Relaxed structures: Zr3NbAl2C2

In Zr3NbAl2C2, every Al atom was replaced by Si or Ga. Each began in the structure of Zr3NbAl2C2, and the atoms and the lattice relaxed within its symmetry.

Zr3NbSi2C2 (P3m1), relaxed in PBEsol:
{"group": "P3m1", "cell": {"a": 3.247, "c": 13.304}, "sites": [["C", "1c", "2/3", "1/3", 0.4214], ["C", "1c", "2/3", "1/3", 0.9102], ["Nb", "1b", "1/3", "2/3", 0.8217], ["Si", "1a", 0, 0, 0.6756], ["Si", "1b", "1/3", "2/3", 0.1663], ["Zr", "1a", 0, 0, 0.008], ["Zr", "1a", 0, 0, 0.3244], ["Zr", "1b", "1/3", "2/3", 0.519]]}

Zr3NbGa2C2 (P3m1), held on the lattice of Zr3NbAl2C2, relaxed in r2SCAN:
{"group": "P3m1", "cell": {"a": 3.258, "c": 14.433}, "sites": [["C", "1c", "2/3", "1/3", 0.4211], ["C", "1c", "2/3", "1/3", 0.9103], ["Ga", "1a", 0, 0, 0.6745], ["Ga", "1b", "1/3", "2/3", 0.167], ["Nb", "1b", "1/3", "2/3", 0.8282], ["Zr", "1a", 0, 0, 0.0022], ["Zr", "1a", 0, 0, 0.3318], ["Zr", "1b", "1/3", "2/3", 0.5115]]}

Zr3NbGa2C2 (P3m1), held on the lattice of Zr3NbAl2C2, relaxed in PBEsol:
{"group": "P3m1", "cell": {"a": 3.231, "c": 14.361}, "sites": [["C", "1c", "2/3", "1/3", 0.4213], ["C", "1c", "2/3", "1/3", 0.9104], ["Ga", "1a", 0, 0, 0.6742], ["Ga", "1b", "1/3", "2/3", 0.167], ["Nb", "1b", "1/3", "2/3", 0.8284], ["Zr", "1a", 0, 0, 0.0019], ["Zr", "1a", 0, 0, 0.3321], ["Zr", "1b", "1/3", "2/3", 0.5113]]}
